Relaxed point defects in Hf2ZrO6 (P42/mnm)

Each is one defect in a periodic cell, named by the atoms that it adds and removes. Nearby atoms may have rearranged, and its site needn't be the most stable one. Unless it was free, the lattice is the bulk crystal's, which may come from another functional.

One interstitial He atom (HeHf16O48Zr8), relaxed in r2SCAN with the lattice free:
73
Lattice="9.7439 -0.0071 0 -0.0071 9.6667 0 -14.6052 -14.4894 9.6946" pbc="T T T"
Zr 4.854 0.015 0
O 1.722 1.31 0
O 6.378 1.466 0
He 0.006 2.425 0
O 3.379 3.379 0
O 8.034 3.535 0
Zr 4.902 4.83 0
Zr 9.699 4.879 0
O 1.475 6.329 0
O 6.392 6.305 0
O 3.357 8.207 0
O 8.274 8.182 0
Zr 0.05 9.632 0
Hf -2.424 -2.396 1.62
Hf 2.444 -2.419 1.619
O 5.826 -0.951 1.616
O -0.926 0.987 1.595
Hf 2.474 2.414 1.613
Hf 7.282 2.431 1.613
O 0.938 3.865 1.595
O 3.93 5.796 1.616
O 0.935 -0.962 1.654
O 3.985 0.977 1.659
O 5.771 3.869 1.659
O -0.923 5.814 1.654
Hf 4.862 -4.811 3.239
O -3.369 -3.358 3.211
O 1.517 -3.376 3.224
O 3.389 -1.456 3.211
O -1.497 -1.439 3.224
Hf -4.842 -0.004 3.239
Hf -0.015 0.035 3.225
O -3.367 1.475 3.231
O 1.506 1.47 3.209
O -1.493 3.382 3.209
O 3.38 3.377 3.231
Hf 0.027 4.816 3.224
Zr -2.434 -7.214 4.847
O 0.954 -5.791 4.841
O -0.914 -3.897 4.839
Zr -2.414 -2.431 4.848
Zr 2.434 -2.384 4.847
O 0.933 -0.918 4.839
O -0.934 0.977 4.841
Zr -7.29 2.406 4.847
O -3.935 -5.748 4.856
O -5.802 -3.853 4.854
O -3.922 -0.954 4.854
O -5.79 0.94 4.856
Hf -0.007 -9.641 6.456
O -8.238 -8.188 6.483
O -3.351 -8.205 6.47
O -6.366 -6.269 6.47
O -1.48 -6.286 6.483
Hf -9.711 -4.834 6.455
Hf -4.883 -4.794 6.47
O -8.236 -3.355 6.464
O -3.362 -3.36 6.486
O -1.489 -1.453 6.464
O -6.362 -1.448 6.486
Hf -4.841 -0.014 6.47
O -8.834 -10.621 8.036
O -5.784 -8.683 8.041
O -3.933 -5.792 8.041
O -10.627 -3.846 8.036
Hf -12.131 -12.075 8.081
Hf -7.323 -12.059 8.081
O -3.923 -10.632 8.1
O -10.675 -8.693 8.079
Hf -12.168 -7.242 8.075
Hf -7.293 -7.226 8.075
O -8.786 -5.774 8.079
O -5.794 -3.843 8.1
